Relaxed point defects in Nd3S2Br5 (Pnma)

Each is one defect in a periodic cell, named by the atoms that it adds and removes. Nearby atoms may have rearranged, and its site needn't be the most stable one. Unless it was free, the lattice is the bulk crystal's, which may come from another functional.

W in place of one Nd atom (Br40Nd23S16W, charge -1, atomic moments summing to 3.3 μB), loosely relaxed in r2SCAN+rVV10:
80
Lattice="-7.2172 0 6.8323 -7.2172 0 -6.8323 0 -22.4695 0" pbc="T T T"
Br -7.043 -2.672 -5.941
Br -7.102 -8.561 -5.715
W -6.672 -16.84 -5.269
Br -8.561 -22.024 -4.788
S -8.409 -18.519 -4.733
S -8.408 -15.177 -4.627
Br -8.525 -11.708 -4.375
Br -8.44 -5.524 -4.354
Nd -6.402 -20.22 -3.939
Nd -6.34 -13.607 -3.645
Nd -8.119 -2.366 -3.192
Nd -11.164 -5.652 -3.046
Nd -3.945 -5.659 -3.046
Nd -8.077 -9.001 -2.927
Br -10.997 -19.781 -2.532
Br -3.81 -19.843 -2.548
Br -5.928 -0.482 -2.524
Br -5.949 -16.731 -2.302
Br -10.904 -13.903 -2.317
Br -3.714 -13.883 -2.302
S -6.004 -3.918 -2.158
Br -5.892 -10.803 -2.125
S -6.021 -7.338 -2.056
S -9.636 -3.907 -1.392
S -2.417 -3.911 -1.4
Br -9.516 -0.424 -1.37
Br -2.268 -0.44 -1.377
S -9.616 -7.314 -1.293
S -2.393 -7.323 -1.305
Br -7.372 -19.827 -1.14
Br -2.283 -10.759 -0.965
Br -2.324 -16.994 -0.932
Br -9.614 -16.937 -0.898
Br -7.417 -13.862 -0.874
Br -9.53 -10.768 -0.95
Nd -11.678 -2.228 -0.53
Nd -4.446 -2.216 -0.531
Nd -7.541 -5.583 -0.411
Nd -11.715 -8.875 -0.271
Nd -4.482 -8.888 -0.258
Nd -9.993 -20.007 0.237
Nd -2.664 -19.949 0.161
Nd -2.692 -13.545 0.442
Nd -6.912 -16.803 0.515
Nd -10.036 -13.546 0.49
Br -12.129 -21.993 0.9
Br -4.857 -21.962 0.863
Br -12.045 -5.722 0.897
Br -4.821 -5.726 0.895
Br -7.03 -2.68 0.884
Br -7.101 -8.554 1.1
S -4.829 -18.551 1.249
S -12.106 -18.514 1.274
S -4.788 -15.11 1.316
Br -12.157 -11.657 1.297
Br -4.882 -11.675 1.272
S -12.076 -15.17 1.402
Br -8.534 -22.056 2.035
S -8.463 -18.581 2.07
S -8.497 -15.136 2.168
Br -10.726 -2.689 2.26
Br -3.5 -2.704 2.254
Br -8.501 -11.709 2.435
Br -10.654 -8.562 2.482
Br -3.436 -8.548 2.492
Br -8.443 -5.519 2.468
Nd -6.372 -20.215 2.893
Nd -3.366 -16.863 3.044
Nd -10.502 -16.899 3.124
Nd -6.334 -13.669 3.194
Nd -8.113 -2.365 3.628
Nd -8.067 -9.011 3.883
Br -6.035 -16.719 4.203
Br -5.876 -0.511 4.261
Br -5.856 -10.778 4.671
S -6.01 -3.924 4.679
S -6.028 -7.328 4.772
Br -7.314 -19.912 5.622
Br -7.383 -13.805 5.9
Nd -7.552 -5.586 6.424

W in place of one Nd atom (Br40Nd23S16W, charge -3), loosely relaxed in r2SCAN+rVV10:
80
Lattice="-7.2172 0 6.8323 -7.2172 0 -6.8323 0 -22.4695 0" pbc="T T T"
Br -7.047 -2.692 -5.883
Br -7.072 -8.539 -5.763
S -8.409 -18.509 -4.75
Br -8.557 -22.054 -4.677
W -6.548 -16.921 -4.72
S -8.385 -15.245 -4.708
Br -8.459 -11.718 -4.451
Br -8.444 -5.563 -4.361
Nd -6.382 -20.115 -3.936
Nd -6.333 -13.76 -3.697
Nd -8.106 -2.282 -3.125
Nd -8.072 -9.013 -2.977
Nd -11.162 -5.636 -3.038
Nd -3.948 -5.627 -3.04
Br -11.003 -19.788 -2.514
Br -3.849 -19.807 -2.442
Br -10.952 -13.855 -2.448
Br -5.921 -0.458 -2.384
Br -3.696 -13.796 -2.33
Br -5.993 -16.54 -2.229
Br -5.856 -10.76 -2.204
S -6.018 -7.318 -2.085
S -6.012 -3.905 -2.131
S -9.623 -3.906 -1.372
S -2.409 -3.91 -1.367
S -9.614 -7.31 -1.322
S -2.394 -7.315 -1.342
Br -2.274 -0.46 -1.255
Br -9.499 -0.444 -1.246
Br -7.44 -19.714 -1.108
Br -9.52 -10.751 -1.047
Br -2.244 -10.721 -1.001
Br -2.312 -16.94 -0.908
Br -9.62 -16.821 -0.941
Br -7.483 -13.752 -0.853
Nd -11.677 -2.242 -0.462
Nd -4.461 -2.223 -0.464
Nd -7.54 -5.597 -0.416
Nd -11.696 -8.94 -0.341
Nd -4.473 -8.929 -0.325
Nd -10.118 -19.904 0.315
Nd -2.658 -19.897 0.261
Nd -10.17 -13.758 0.436
Nd -2.634 -13.649 0.412
Nd -6.98 -16.831 0.565
Br -12.05 -5.657 0.903
Br -4.826 -5.685 0.904
Br -7.038 -2.695 0.948
Br -12.115 -22.033 0.991
Br -4.847 -21.986 0.976
Br -7.08 -8.535 1.05
S -4.867 -18.556 1.24
S -12.154 -18.472 1.216
S -4.815 -15.128 1.225
Br -12.141 -11.674 1.212
Br -4.834 -11.672 1.187
S -12.168 -15.276 1.308
Br -8.534 -22.075 2.15
S -8.503 -18.592 2.132
S -8.551 -15.158 2.186
Br -8.508 -11.667 2.348
Br -10.715 -2.69 2.333
Br -3.482 -2.715 2.315
Br -10.662 -8.533 2.423
Br -3.427 -8.539 2.435
Br -8.449 -5.548 2.464
Nd -6.387 -20.164 2.929
Nd -3.328 -16.85 2.969
Nd -6.377 -13.671 3.048
Nd -10.653 -16.92 3.104
Nd -8.105 -2.301 3.7
Nd -8.077 -9.024 3.824
Br -6.037 -16.73 4.154
Br -5.85 -0.513 4.359
Br -5.825 -10.756 4.552
S -6.023 -7.327 4.747
S -6.014 -3.92 4.706
Br -7.334 -19.91 5.649
Br -7.342 -13.803 5.781
Nd -7.548 -5.608 6.419

W in place of one Nd atom (Br40Nd23S16W, charge -2, atomic moments summing to 2.5 μB), relaxed in r2SCAN+rVV10:
80
Lattice="-7.2172 0 6.8323 -7.2172 0 -6.8323 0 -22.4695 0" pbc="T T T"
Br -7.041 -2.687 -5.946
Br -7.093 -8.548 -5.744
W -6.594 -16.856 -4.973
Br -8.555 -22.034 -4.792
S -8.429 -18.497 -4.692
S -8.427 -15.205 -4.623
Br -8.52 -11.697 -4.428
Br -8.441 -5.533 -4.374
Nd -6.415 -20.163 -3.964
Nd -6.364 -13.652 -3.726
Nd -8.117 -2.339 -3.195
Nd -11.164 -5.653 -3.062
Nd -3.946 -5.654 -3.061
Nd -8.076 -9.017 -2.953
Br -11.007 -19.782 -2.495
Br -3.826 -19.845 -2.499
Br -5.931 -0.478 -2.505
Br -10.904 -13.874 -2.333
Br -3.739 -13.87 -2.3
Br -5.918 -16.751 -2.198
Br -5.884 -10.792 -2.158
S -6.006 -3.917 -2.169
S -6.02 -7.336 -2.08
S -9.633 -3.913 -1.408
S -2.418 -3.916 -1.409
Br -2.261 -0.451 -1.371
Br -9.515 -0.44 -1.369
S -9.615 -7.317 -1.319
S -2.395 -7.326 -1.329
Br -7.41 -19.829 -1.121
Br -9.52 -10.767 -0.989
Br -2.275 -10.762 -0.996
Br -2.314 -16.961 -0.914
Br -9.6 -16.897 -0.895
Br -7.436 -13.855 -0.901
Nd -11.673 -2.228 -0.532
Nd -4.45 -2.202 -0.541
Nd -7.54 -5.588 -0.434
Nd -11.705 -8.899 -0.301
Nd -4.481 -8.912 -0.293
Nd -2.655 -19.887 0.207
Nd -10.034 -19.951 0.306
Nd -2.679 -13.612 0.436
Nd -10.062 -13.624 0.501
Nd -6.938 -16.807 0.566
Br -12.119 -22.019 0.913
Br -4.845 -21.959 0.878
Br -12.045 -5.713 0.879
Br -4.825 -5.721 0.88
Br -7.03 -2.688 0.881
Br -7.093 -8.551 1.077
Br -4.864 -11.684 1.232
S -12.102 -18.495 1.285
S -4.848 -18.549 1.274
S -4.806 -15.117 1.319
Br -12.137 -11.64 1.256
S -12.074 -15.194 1.391
Br -8.527 -22.07 2.046
S -8.458 -18.582 2.134
S -8.493 -15.133 2.209
Br -3.495 -2.709 2.244
Br -10.723 -2.702 2.259
Br -8.497 -11.698 2.4
Br -8.444 -5.526 2.449
Br -10.651 -8.548 2.453
Br -3.43 -8.544 2.458
Nd -6.372 -20.21 2.914
Nd -10.554 -16.898 3.116
Nd -3.369 -16.853 3.058
Nd -6.335 -13.669 3.18
Nd -8.115 -2.351 3.63
Nd -8.072 -9.024 3.859
Br -6.029 -16.711 4.237
Br -5.872 -0.519 4.271
Br -5.843 -10.77 4.623
S -6.026 -7.333 4.749
S -6.011 -3.927 4.667
Br -7.311 -19.913 5.648
Br -7.361 -13.779 5.897
Nd -7.551 -5.595 6.403

W in place of one Nd atom (Br40Nd23S16W, atomic moments summing to 2.6 μB), loosely relaxed in r2SCAN+rVV10:
80
Lattice="-7.2172 0 6.8323 -7.2172 0 -6.8323 0 -22.4695 0" pbc="T T T"
Nd -6.989 -16.792 -6.526
Br -7.059 -8.584 -5.809
Br -6.957 -2.67 -5.761
S -8.53 -18.394 -4.758
S -8.516 -15.083 -4.789
Br -7.874 -21.499 -4.537
Br -8.582 -11.631 -4.545
Br -8.355 -5.645 -4.292
Nd -6.41 -13.492 -3.831
W -6.591 -19.331 -3.668
Nd -8.06 -8.911 -3.03
Nd -3.861 -5.653 -3.008
Nd -11.071 -5.585 -2.981
Nd -7.884 -2.33 -2.972
Br -6.116 -16.909 -2.571
Br -4.123 -19.876 -2.53
Br -11.029 -13.859 -2.464
Br -11.037 -19.672 -2.395
Br -3.85 -14.025 -2.387
Br -5.912 -10.821 -2.286
S -5.952 -7.352 -2.061
S -5.901 -3.99 -2.012
Br -5.829 -0.533 -2.026
Br -9.5 -0.363 -1.376
S -9.567 -7.328 -1.289
S -2.344 -7.328 -1.269
S -9.495 -3.906 -1.268
S -2.317 -3.919 -1.298
Br -7.51 -19.715 -1.177
Br -2.322 -10.816 -1.166
Br -7.416 -13.963 -1.066
Br -9.524 -10.802 -1.12
Br -2.515 -17.02 -0.976
Br -2.216 -0.405 -1.044
Br -9.756 -16.745 -0.877
Nd -11.558 -2.255 -0.374
Nd -11.663 -8.897 -0.337
Nd -4.427 -8.927 -0.346
Nd -7.47 -5.656 -0.326
Nd -4.392 -2.359 -0.287
Nd -2.741 -20.078 0.278
Nd -10.017 -13.588 0.331
Nd -10.088 -20.283 0.356
Nd -6.997 -16.886 0.389
Nd -2.84 -13.467 0.366
Br -11.966 -5.717 0.933
Br -7.042 -8.597 1.004
Br -4.737 -5.621 0.968
Br -12.175 -11.698 1.089
Br -6.979 -2.747 1.118
Br -11.956 -22.222 1.166
Br -4.984 -11.641 1.151
Br -4.691 -22.021 1.298
S -12.298 -18.653 1.34
S -4.876 -18.538 1.292
S -12.117 -15.163 1.316
S -4.908 -15.125 1.261
S -8.526 -18.64 2.026
S -8.518 -15.186 2.083
Br -8.432 -22.103 2.171
Br -8.592 -11.711 2.277
Br -3.452 -8.55 2.44
Br -10.571 -2.814 2.408
Br -10.683 -8.626 2.462
Br -3.316 -2.646 2.478
Br -8.356 -5.766 2.556
Nd -6.36 -20.192 2.991
Nd -10.582 -16.945 2.957
Nd -3.402 -16.752 3.032
Nd -6.44 -13.559 3.03
Nd -8.044 -8.87 3.785
Nd -8.022 -2.283 3.854
Br -6.123 -16.755 4.258
Br -5.937 -10.788 4.555
Br -5.887 -0.392 4.582
S -5.947 -7.304 4.762
S -5.926 -3.885 4.792
Br -7.397 -19.738 5.717
Br -7.477 -13.92 5.794
Nd -7.468 -5.605 6.488

W in place of one Nd atom (Br40Nd23S16W, charge +2, atomic moments summing to 0.9 μB), loosely relaxed in r2SCAN+rVV10:
80
Lattice="-7.2172 0 6.8323 -7.2172 0 -6.8323 0 -22.4695 0" pbc="T T T"
W -6.796 -16.85 -6.129
Br -7.099 -8.635 -5.83
Br -7.096 -2.601 -5.837
S -8.195 -18.409 -4.858
S -8.195 -15.294 -4.855
Br -8.625 -21.889 -4.527
Br -8.626 -11.815 -4.514
Br -8.438 -5.615 -4.34
Nd -10.413 -16.853 -3.756
Nd -6.351 -20.241 -3.715
Nd -6.351 -13.464 -3.708
Nd -8.107 -8.893 -3.06
Nd -11.178 -5.618 -3.063
Nd -3.963 -5.618 -3.067
Nd -8.108 -2.345 -3.068
Br -3.712 -19.71 -2.491
Br -3.712 -13.993 -2.484
Br -10.98 -19.662 -2.387
Br -10.979 -14.044 -2.379
Br -5.923 -0.45 -2.356
Br -5.889 -16.849 -2.33
Br -5.923 -10.785 -2.342
S -6.03 -7.321 -2.115
S -6.028 -3.913 -2.118
S -2.409 -7.311 -1.352
S -2.41 -3.922 -1.354
S -9.635 -7.32 -1.34
S -9.637 -3.912 -1.342
Br -9.562 -10.84 -1.156
Br -2.338 -10.788 -1.17
Br -9.56 -0.391 -1.17
Br -2.334 -0.443 -1.185
Br -7.331 -19.785 -0.961
Br -7.337 -13.92 -0.956
Br -9.588 -16.858 -0.827
Br -2.031 -16.853 -0.716
Nd -11.699 -8.892 -0.381
Nd -4.473 -8.875 -0.382
Nd -7.552 -5.615 -0.394
Nd -4.469 -2.35 -0.393
Nd -11.698 -2.333 -0.391
Nd -2.696 -20.153 0.275
Nd -9.932 -20.137 0.344
Nd -2.699 -13.545 0.283
Nd -9.935 -13.559 0.353
Nd -6.843 -16.85 0.479
Br -12.057 -5.622 0.888
Br -4.822 -5.623 0.878
Br -4.9 -21.998 0.994
Br -4.905 -11.703 1.005
Br -7.09 -8.557 0.985
Br -7.085 -2.676 0.976
Br -12.169 -21.889 1.07
Br -12.171 -11.809 1.082
S -12.292 -18.395 1.331
S -12.291 -15.306 1.333
S -4.759 -18.54 1.43
S -4.759 -15.162 1.436
S -8.418 -18.56 2.14
S -8.42 -15.142 2.143
Br -8.579 -22.05 2.203
Br -8.579 -11.653 2.216
Br -10.721 -8.584 2.392
Br -3.478 -8.568 2.386
Br -3.479 -2.668 2.377
Br -10.725 -2.648 2.383
Br -8.451 -5.61 2.484
Nd -6.353 -20.327 2.98
Nd -6.353 -13.378 2.99
Nd -10.472 -16.851 3.081
Nd -8.101 -2.359 3.743
Nd -8.1 -8.882 3.754
Br -5.852 -10.733 4.433
Br -5.853 -0.503 4.418
S -6.027 -7.312 4.74
S -6.025 -3.921 4.738
Br -6.037 -16.85 5.187
Br -7.397 -20.03 5.69
Br -7.4 -13.673 5.699
Nd -7.561 -5.616 6.446

W in place of one Nd atom (Br40Nd23S16W, charge +3), relaxed in HSE06:
80
Lattice="-7.2172 0 6.8323 -7.2172 0 -6.8323 0 -22.4695 0" pbc="T T T"
Nd -7.05 -16.654 -6.611
Br -7.055 -8.584 -5.756
Br -6.921 -2.484 -5.749
S -8.571 -15.182 -4.804
S -8.461 -18.241 -4.532
Br -8.613 -11.752 -4.541
Br -7.197 -21.299 -4.288
Br -8.358 -5.528 -4.291
W -6.628 -19.079 -3.78
Nd -6.421 -13.492 -3.827
Nd -8.051 -8.938 -3.003
Nd -3.866 -5.706 -3.011
Nd -11.088 -5.608 -2.969
Nd -7.865 -2.626 -2.97
Br -4.125 -19.936 -2.809
Br -6.008 -16.87 -2.551
Br -10.959 -19.694 -2.444
Br -3.867 -14.07 -2.39
Br -11.16 -13.974 -2.345
Br -5.978 -10.905 -2.276
S -5.964 -7.408 -2.042
Br -5.849 -0.74 -1.979
S -5.886 -4.128 -1.942
Br -9.404 -0.417 -1.499
Br -7.182 -19.65 -1.3
S -9.567 -7.359 -1.318
S -2.343 -7.333 -1.27
S -2.298 -3.935 -1.339
Br -2.367 -10.851 -1.162
S -9.517 -3.985 -1.234
Br -7.488 -14.046 -1.098
Br -9.632 -10.847 -1.138
Br -2.595 -17.084 -0.972
Br -2.337 -0.369 -1.014
Br -9.697 -16.912 -0.878
Nd -11.54 -2.305 -0.409
Nd -4.414 -8.902 -0.347
Nd -11.671 -8.834 -0.308
Nd -7.475 -5.746 -0.284
Nd -3.153 -20.092 -0.157
Nd -4.394 -2.528 -0.237
Nd -9.748 -20.443 0.135
Nd -10.025 -13.484 0.364
Nd -2.87 -13.413 0.37
Nd -6.99 -16.778 0.464
Br -11.798 -22.064 0.94
Br -7.005 -8.598 1.034
Br -12.006 -5.706 0.953
Br -4.737 -5.598 0.995
Br -12.225 -11.772 1.118
Br -7.003 -2.772 1.13
Br -4.976 -11.617 1.156
Br -4.741 -21.909 1.333
S -12.11 -15.252 1.311
S -12.441 -18.613 1.413
S -4.876 -18.481 1.351
S -4.958 -15.041 1.351
S -8.515 -18.639 1.944
Br -8.358 -22.043 2.135
S -8.48 -15.09 2.095
Br -8.634 -11.67 2.241
Br -3.395 -8.526 2.415
Br -10.563 -2.747 2.375
Br -10.681 -8.63 2.465
Br -3.328 -2.595 2.512
Br -8.369 -5.772 2.579
Nd -10.41 -16.786 2.943
Nd -6.443 -13.34 3.016
Nd -6.366 -20.159 3.098
Nd -3.573 -16.639 3.128
Nd -8.054 -8.806 3.789
Nd -8.013 -2.347 3.833
Br -6.241 -16.982 4.257
Br -6.003 -10.787 4.581
Br -5.961 -0.362 4.578
S -5.957 -7.305 4.794
S -5.933 -3.886 4.819
Br -7.529 -14 5.764
Br -7.55 -19.758 5.938
Nd -7.472 -5.612 6.483

W in place of one Nd atom (Br40Nd23S16W, charge +2, atomic moments summing to 0.9 μB), relaxed in HSE06:
80
Lattice="-7.2172 0 6.8323 -7.2172 0 -6.8323 0 -22.4695 0" pbc="T T T"
Nd -7.086 -16.681 -6.57
Br -7.049 -8.571 -5.761
Br -6.916 -2.545 -5.746
S -8.567 -15.094 -4.829
S -8.596 -18.413 -4.73
Br -8.59 -11.688 -4.549
Br -7.491 -21.333 -4.431
Br -8.36 -5.537 -4.288
W -6.668 -19.153 -3.796
Nd -6.434 -13.496 -3.835
Nd -8.057 -8.934 -3.005
Nd -3.863 -5.691 -3.004
Nd -11.084 -5.595 -2.968
Nd -7.85 -2.559 -2.961
Br -4.126 -19.828 -2.651
Br -6.17 -16.858 -2.613
Br -11.005 -19.678 -2.387
Br -3.891 -14.08 -2.386
Br -11.112 -13.935 -2.381
Br -5.969 -10.874 -2.269
S -5.963 -7.389 -2.043
Br -5.838 -0.691 -1.988
S -5.883 -4.094 -1.944
Br -9.42 -0.413 -1.474
Br -7.266 -19.707 -1.333
S -9.569 -7.344 -1.318
S -2.343 -7.326 -1.273
S -2.297 -3.925 -1.331
Br -2.371 -10.831 -1.183
S -9.505 -3.962 -1.245
Br -7.472 -13.997 -1.073
Br -9.619 -10.822 -1.129
Br -2.585 -17.034 -0.956
Br -2.296 -0.368 -1.017
Br -9.698 -16.847 -0.893
Nd -11.538 -2.283 -0.4
Nd -4.421 -8.905 -0.35
Nd -11.672 -8.843 -0.32
Nd -7.472 -5.725 -0.293
Nd -4.386 -2.471 -0.253
Nd -2.957 -20.04 0.067
Nd -9.807 -20.44 0.182
Nd -6.999 -16.782 0.443
Nd -10.032 -13.542 0.362
Nd -2.868 -13.401 0.369
Br -11.803 -22.118 1.028
Br -7.01 -8.594 1.031
Br -11.997 -5.713 0.956
Br -4.74 -5.592 0.997
Br -12.203 -11.774 1.121
Br -6.981 -2.767 1.145
Br -4.975 -11.614 1.181
Br -4.692 -21.911 1.341
S -4.896 -18.47 1.341
S -12.121 -15.26 1.32
S -4.941 -15.054 1.326
S -12.449 -18.669 1.424
S -8.533 -18.638 1.937
Br -8.34 -22.057 2.131
S -8.511 -15.14 2.108
Br -8.61 -11.706 2.237
Br -3.401 -8.515 2.413
Br -10.545 -2.77 2.381
Br -10.675 -8.632 2.458
Br -3.307 -2.608 2.497
Br -8.373 -5.778 2.57
Nd -10.488 -16.849 2.98
Nd -6.444 -13.423 3.025
Nd -6.359 -20.138 3.057
Nd -3.475 -16.656 3.075
Nd -8.051 -8.815 3.789
Nd -8.009 -2.318 3.855
Br -6.159 -16.871 4.283
Br -6.004 -10.78 4.584
Br -5.937 -0.374 4.588
S -5.958 -7.295 4.79
S -5.929 -3.879 4.821
Br -7.477 -19.713 5.802
Br -7.532 -13.975 5.762
Nd -7.469 -5.605 6.486

W in place of one Nd atom (Br40Nd23S16W, charge +1, atomic moments summing to 1.8 μB), relaxed in HSE06:
80
Lattice="-7.2172 0 6.8323 -7.2172 0 -6.8323 0 -22.4695 0" pbc="T T T"
Nd -7.023 -16.728 -6.54
Br -7.031 -8.573 -5.774
Br -6.93 -2.62 -5.724
S -8.556 -18.398 -4.794
S -8.536 -15.086 -4.821
Br -8.567 -11.662 -4.569
Br -7.703 -21.381 -4.478
Br -8.366 -5.6 -4.29
Nd -6.421 -13.484 -3.844
W -6.641 -19.272 -3.742
Nd -8.054 -8.91 -3.017
Nd -3.858 -5.668 -3
Nd -11.081 -5.595 -2.966
Nd -7.866 -2.47 -2.936
Br -4.164 -19.88 -2.586
Br -6.132 -16.914 -2.608
Br -11.045 -19.65 -2.357
Br -3.885 -14.062 -2.374
Br -11.067 -13.896 -2.428
Br -5.952 -10.836 -2.274
S -5.954 -7.369 -2.044
S -5.89 -4.05 -1.961
Br -5.861 -0.641 -1.968
Br -9.479 -0.394 -1.42
Br -7.404 -19.675 -1.264
S -9.566 -7.336 -1.314
S -2.342 -7.33 -1.285
S -9.498 -3.944 -1.255
S -2.295 -3.927 -1.321
Br -2.365 -10.821 -1.183
Br -7.443 -13.996 -1.088
Br -9.575 -10.803 -1.135
Br -2.535 -17.043 -1
Br -2.27 -0.395 -1.039
Br -9.732 -16.768 -0.881
Nd -4.42 -8.908 -0.353
Nd -11.547 -2.285 -0.381
Nd -11.664 -8.87 -0.34
Nd -7.467 -5.698 -0.309
Nd -4.38 -2.432 -0.272
Nd -2.849 -20.033 0.164
Nd -9.995 -20.358 0.3
Nd -10.02 -13.574 0.338
Nd -6.999 -16.833 0.413
Nd -2.856 -13.442 0.371
Br -7.005 -8.6 1.031
Br -11.992 -5.711 0.958
Br -4.742 -5.61 0.995
Br -11.853 -22.22 1.121
Br -12.159 -11.735 1.114
Br -6.959 -2.762 1.147
Br -4.966 -11.647 1.175
Br -4.64 -21.948 1.344
S -4.887 -18.498 1.325
S -12.117 -15.187 1.33
S -4.918 -15.1 1.298
S -12.377 -18.665 1.401
S -8.542 -18.636 1.969
Br -8.367 -22.062 2.126
S -8.516 -15.17 2.08
Br -8.58 -11.735 2.241
Br -10.662 -8.621 2.443
Br -3.413 -8.536 2.415
Br -10.54 -2.796 2.395
Br -3.288 -2.644 2.474
Br -8.368 -5.779 2.559
Nd -6.359 -20.162 3.011
Nd -10.547 -16.885 2.951
Nd -3.425 -16.709 3.046
Nd -6.438 -13.514 3.027
Nd -8.046 -8.844 3.79
Nd -8.008 -2.309 3.862
Br -6.122 -16.782 4.28
Br -5.982 -10.779 4.574
Br -5.927 -0.391 4.597
S -5.956 -7.302 4.785
S -5.931 -3.886 4.824
Br -7.445 -19.719 5.73
Br -7.523 -13.949 5.768
Nd -7.466 -5.615 6.488

W in place of one Nd atom (Br40Nd23S16W, atomic moments summing to 2.7 μB), relaxed in HSE06:
80
Lattice="-7.2172 0 6.8323 -7.2172 0 -6.8323 0 -22.4695 0" pbc="T T T"
Nd -6.981 -16.792 -6.513
Br -7.03 -8.582 -5.789
Br -6.943 -2.674 -5.73
S -8.519 -18.377 -4.773
S -8.501 -15.081 -4.81
Br -8.549 -11.649 -4.573
Br -7.829 -21.434 -4.54
Br -8.385 -5.655 -4.306
Nd -6.409 -13.494 -3.842
W -6.589 -19.293 -3.648
Nd -8.061 -8.897 -3.028
Nd -3.872 -5.65 -2.997
Nd -11.086 -5.581 -2.972
Nd -7.891 -2.362 -2.955
Br -6.094 -16.917 -2.562
Br -4.144 -19.862 -2.517
Br -11.063 -19.657 -2.373
Br -3.875 -14.029 -2.365
Br -11.053 -13.874 -2.439
Br -5.949 -10.801 -2.272
S -5.963 -7.348 -2.044
S -5.916 -4.003 -1.993
Br -5.868 -0.585 -1.987
Br -9.509 -0.393 -1.386
S -9.571 -7.318 -1.319
S -2.348 -7.323 -1.294
S -9.501 -3.913 -1.287
S -2.31 -3.923 -1.324
Br -7.538 -19.698 -1.194
Br -2.357 -10.804 -1.181
Br -7.431 -13.971 -1.091
Br -9.559 -10.78 -1.14
Br -2.258 -0.421 -1.061
Br -2.488 -17.028 -1.002
Br -9.73 -16.74 -0.896
Nd -11.663 -8.875 -0.35
Nd -4.428 -8.909 -0.356
Nd -11.558 -2.265 -0.376
Nd -7.478 -5.66 -0.333
Nd -4.393 -2.388 -0.3
Nd -2.741 -20.051 0.297
Nd -10.014 -13.612 0.339
Nd -10.086 -20.27 0.353
Nd -6.998 -16.885 0.4
Nd -2.841 -13.483 0.377
Br -7.012 -8.593 1.03
Br -11.994 -5.721 0.954
Br -4.761 -5.619 0.984
Br -11.897 -22.238 1.129
Br -12.134 -11.722 1.11
Br -6.963 -2.76 1.135
Br -4.957 -11.662 1.171
Br -4.658 -21.986 1.312
S -4.879 -18.526 1.324
S -12.113 -15.168 1.342
S -4.911 -15.129 1.286
S -12.293 -18.645 1.364
S -8.518 -18.638 2.011
S -8.505 -15.195 2.065
Br -8.407 -22.073 2.155
Br -8.553 -11.747 2.246
Br -10.66 -8.617 2.435
Br -3.429 -8.546 2.415
Br -10.545 -2.819 2.392
Br -3.289 -2.67 2.442
Br -8.382 -5.766 2.543
Nd -10.573 -16.943 2.943
Nd -6.358 -20.182 2.994
Nd -3.389 -16.745 3.022
Nd -6.435 -13.576 3.025
Nd -8.048 -8.854 3.79
Nd -8.019 -2.294 3.855
Br -6.092 -16.75 4.275
Br -5.974 -10.763 4.573
Br -5.924 -0.413 4.595
S -5.962 -7.295 4.78
S -5.939 -3.882 4.819
Br -7.432 -19.734 5.699
Br -7.503 -13.932 5.772
Nd -7.472 -5.609 6.483

W in place of one Nd atom (Br40Nd23S16W, charge -1, atomic moments summing to 1.8 μB), loosely relaxed in HSE06:
80
Lattice="-7.2172 0 6.8323 -7.2172 0 -6.8323 0 -22.4695 0" pbc="T T T"
Nd -6.993 -17.076 -6.297
Br -7.004 -8.594 -5.846
Br -6.956 -2.691 -5.723
S -8.517 -15.123 -4.769
S -8.693 -18.48 -4.7
Br -8.514 -11.668 -4.649
Br -7.8 -21.467 -4.492
Br -8.398 -5.745 -4.343
Nd -6.416 -13.57 -3.874
W -6.588 -19.176 -3.763
Nd -8.07 -8.88 -3.087
Nd -11.086 -5.564 -2.992
Nd -3.876 -5.634 -3.01
Nd -7.866 -2.241 -2.963
Br -6.106 -16.859 -2.599
Br -4.165 -19.802 -2.502
Br -11.076 -13.856 -2.451
Br -3.877 -13.996 -2.375
Br -11.07 -19.705 -2.316
Br -5.956 -10.777 -2.325
S -5.965 -7.337 -2.071
S -5.931 -3.976 -2.025
Br -5.832 -0.539 -1.922
Br -2.351 -10.795 -1.255
S -9.578 -7.31 -1.35
S -2.361 -7.333 -1.328
S -9.475 -3.895 -1.336
S -2.306 -3.942 -1.325
Br -9.478 -0.406 -1.329
Br -7.557 -19.604 -1.239
Br -9.55 -10.765 -1.235
Br -7.432 -13.936 -1.091
Br -2.47 -16.984 -0.99
Br -2.273 -0.456 -1.025
Br -9.731 -16.694 -0.891
Nd -4.436 -8.96 -0.412
Nd -11.651 -8.92 -0.418
Nd -7.485 -5.643 -0.371
Nd -11.558 -2.28 -0.355
Nd -4.4 -2.405 -0.282
Nd -2.808 -20.053 0.303
Nd -10.035 -13.698 0.332
Nd -10.02 -20.269 0.386
Nd -7.001 -16.904 0.373
Nd -2.809 -13.568 0.352
Br -12.001 -5.671 0.943
Br -7.001 -8.594 0.999
Br -4.778 -5.581 0.967
Br -11.865 -22.275 1.14
Br -12.114 -11.747 1.07
Br -4.922 -11.696 1.116
Br -6.986 -2.753 1.139
S -12.154 -18.698 1.329
S -4.912 -18.528 1.322
S -12.11 -15.217 1.349
S -4.921 -15.147 1.279
Br -4.681 -22 1.384
S -8.483 -18.631 2.032
S -8.502 -15.226 2.07
Br -8.537 -11.756 2.174
Br -8.402 -22.064 2.258
Br -10.66 -8.616 2.372
Br -3.446 -8.569 2.358
Br -10.544 -2.822 2.42
Br -3.272 -2.682 2.447
Br -8.392 -5.783 2.511
Nd -10.573 -16.991 2.968
Nd -3.432 -16.771 3.037
Nd -6.455 -13.607 3.012
Nd -6.348 -20.126 3.056
Nd -8.06 -8.865 3.754
Nd -8.018 -2.275 3.876
Br -6.085 -16.832 4.355
Br -5.967 -10.751 4.523
Br -5.908 -0.442 4.635
S -5.959 -7.3 4.741
S -5.949 -3.892 4.809
Br -7.501 -13.897 5.739
Br -7.459 -19.8 5.77
Nd -7.474 -5.635 6.457
